Relaxed crystal structures

Na3NdCl6 (R3), relaxed in r2SCAN+rVV10:
{"group": "R3", "cell": {"a": 6.971, "c": 18.74}, "sites": [["Na", "3a", 0, 0, 0], ["Na", "3a", 0, 0, 0.2007], ["Na", "3a", 0, 0, 0.497], ["Nd", "3a", 0, 0, 0.6958], ["Cl", "9b", 0.0023, 0.6989, 0.6003], ["Cl", "9b", 0.0301, 0.3559, 0.7664]]}

KNaTa2O6 (R3), relaxed in r2SCAN+rVV10:
{"group": "R3", "cell": {"a": 5.59, "c": 13.712}, "sites": [["Na", "3a", 0, 0, 0.27], ["K", "3a", 0, 0, 0.7669], ["Ta", "3a", 0, 0, 0.0176], ["Ta", "3a", 0, 0, 0.5179], ["O", "9b", 0.153, 0.3343, 0.0987], ["O", "9b", 0.1398, 0.8062, 0.599]]}

NaBaTiNbO6 (R3m), relaxed in r2SCAN+rVV10:
{"group": "R3m", "cell": {"a": 5.614, "c": 13.814}, "sites": [["Na", "3a", 0, 0, 0], ["Ba", "3a", 0, 0, 0.4889], ["Ti", "3a", 0, 0, 0.2445], ["Nb", "3a", 0, 0, 0.7421], ["O", "9b", 0.1648, 0.8352, 0.3152], ["O", "9b", 0.168, 0.832, 0.8143]]}

NaBaTiTaO6 (R3m), relaxed in r2SCAN+rVV10:
{"group": "R3m", "cell": {"a": 5.603, "c": 13.757}, "sites": [["Na", "3a", 0, 0, 0], ["Ba", "3a", 0, 0, 0.4916], ["Ti", "3a", 0, 0, 0.2454], ["Ta", "3a", 0, 0, 0.7436], ["O", "9b", 0.1654, 0.8346, 0.3203], ["O", "9b", 0.168, 0.832, 0.8199]]}

NaBaTiTaO6 (R3m), relaxed in r2SCAN:
{"group": "R3m", "cell": {"a": 5.619, "c": 13.816}, "sites": [["Na", "3a", 0, 0, 0], ["Ba", "3a", 0, 0, 0.4895], ["Ti", "3a", 0, 0, 0.2442], ["Ta", "3a", 0, 0, 0.7418], ["O", "9b", 0.1651, 0.8349, 0.3172], ["O", "9b", 0.1678, 0.8322, 0.8163]]}

NaBaTa2O5N (P4mm), relaxed in r2SCAN:
{"group": "P4mm", "cell": {"a": 4.018, "c": 8.15}, "sites": [["Na", "1a", 0, 0, 0], ["Ba", "1a", 0, 0, 0.4774], ["Ta", "1b", 0.5, 0.5, 0.2331], ["Ta", "1b", 0.5, 0.5, 0.7382], ["O", "1b", 0.5, 0.5, 0.9678], ["O", "2c", 0.5, 0, 0.2111], ["O", "2c", 0.5, 0, 0.7241], ["N", "1b", 0.5, 0.5, 0.4674]]}

NaBaNb2O5N (Cm), relaxed in r2SCAN:
{"group": "Cm", "cell": {"a": 5.681, "b": 5.679, "c": 8.355, "beta": 89.72}, "sites": [["Na", "2a", 0.03, 0, 0], ["Ba", "2a", 0.0166, 0, 0.4602], ["Nb", "2a", 0.5179, 0, 0.2203], ["Nb", "2a", 0.5247, 0, 0.7253], ["N", "2a", 0.5128, 0, 0.4411], ["O", "2a", 0.5064, 0, 0.9417], ["O", "4b", 0.2639, 0.2498, 0.1902], ["O", "4b", 0.2572, 0.2498, 0.6985]]}

NaBaTaNbO5N (P4mm), relaxed in r2SCAN+rVV10:
{"group": "P4mm", "cell": {"a": 4.006, "c": 8.225}, "sites": [["Na", "1a", 0, 0, 0], ["Ba", "1a", 0, 0, 0.4662], ["Ta", "1b", 0.5, 0.5, 0.7307], ["Nb", "1b", 0.5, 0.5, 0.2265], ["O", "1b", 0.5, 0.5, 0.9541], ["O", "2c", 0.5, 0, 0.1999], ["O", "2c", 0.5, 0, 0.7092], ["N", "1b", 0.5, 0.5, 0.4537]]}

Na4Ba3SrTi4Ta4O24 (R3m), relaxed in r2SCAN+rVV10:
{"group": "R3m", "cell": {"a": 11.172, "c": 13.709}, "sites": [["Na", "3a", 0, 0, 0], ["Na", "9b", 0.4996, 0.5004, -0.0012], ["Sr", "3a", 0, 0, 0.4935], ["Ba", "9b", 0.5, 0.5, 0.492], ["Ti", "3a", 0, 0, 0.2466], ["Ti", "9b", 0.4988, 0.5012, 0.2446], ["Ta", "3a", 0, 0, 0.7431], ["Ta", "9b", 0.5006, 0.4994, 0.7439], ["O", "9b", 0.9181, 0.0819, 0.3229], ["O", "9b", 0.4161, 0.5839, 0.3188], ["O", "18c", 0.4158, 0.0813, 0.3215], ["O", "9b", 0.9156, 0.0844, 0.8199], ["O", "9b", 0.4166, 0.5834, 0.8219], ["O", "18c", 0.4189, 0.0873, 0.8213]]}

Na3Ba2SrTi3Ta3O18 (P3m1), relaxed in r2SCAN+rVV10:
{"group": "P3m1", "cell": {"a": 5.582, "c": 13.683}, "sites": [["Na", "1a", 0, 0, 0], ["Na", "1c", "2/3", "1/3", 0.3343], ["Na", "1b", "1/3", "2/3", 0.6651], ["Sr", "1a", 0, 0, 0.4948], ["Ba", "1c", "2/3", "1/3", 0.8259], ["Ba", "1b", "1/3", "2/3", 0.1609], ["Ti", "1a", 0, 0, 0.2484], ["Ti", "1c", "2/3", "1/3", 0.578], ["Ti", "1b", "1/3", "2/3", 0.9123], ["Ta", "1a", 0, 0, 0.743], ["Ta", "1c", "2/3", "1/3", 0.0788], ["Ta", "1b", "1/3", "2/3", 0.4131], ["O", "3d", 0.1643, 0.8357, 0.3258], ["O", "3d", 0.834, 0.166, 0.6533], ["O", "3d", 0.4989, 0.5011, 0.9896], ["O", "3d", 0.1682, 0.8318, 0.8216], ["O", "3d", 0.8346, 0.1654, 0.1573], ["O", "3d", 0.5017, 0.4983, 0.49]]}

Na4Ba3SrTi4Ta4O24 (Cm), relaxed in r2SCAN+rVV10:
{"group": "Cm", "cell": {"a": 11.175, "b": 11.161, "c": 7.915, "beta": 89.99}, "sites": [["Sr", "2a", 0.0057, 0, 0.004], ["Ba", "2a", 0.5038, 0, 0.0039], ["Ba", "4b", 0.254, 0.2498, 0.004], ["Na", "2a", 0.0112, 0, 0.5041], ["Na", "2a", 0.5153, 0, 0.5037], ["Na", "4b", 0.264, 0.2513, 0.5049], ["Ti", "2a", 0.2558, 0, 0.2634], ["Ti", "2a", 0.76, 0, 0.2612], ["Ta", "4b", 0.5065, 0.2509, 0.2647], ["Ta", "2a", 0.2559, 0, 0.7432], ["Ta", "2a", 0.7573, 0, 0.7437], ["Ti", "4b", 0.508, 0.2523, 0.7462], ["O", "2a", 0.2515, 0, 0.0016], ["O", "2a", 0.7507, 0, 0.0029], ["O", "4b", 0.5009, 0.2497, 0.0049], ["O", "2a", 0.2409, 0, 0.5002], ["O", "2a", 0.755, 0, 0.5006], ["O", "4b", 0.4991, 0.2573, 0.5072], ["O", "4b", 0.1244, 0.1221, 0.2474], ["O", "4b", 0.3743, 0.1252, 0.2592], ["O", "4b", 0.6264, 0.1252, 0.2592], ["O", "4b", 0.8764, 0.1228, 0.2491], ["O", "4b", 0.1228, 0.1237, 0.7597], ["O", "4b", 0.375, 0.1262, 0.7474], ["O", "4b", 0.6256, 0.1262, 0.749], ["O", "4b", 0.8778, 0.1244, 0.7584]]}
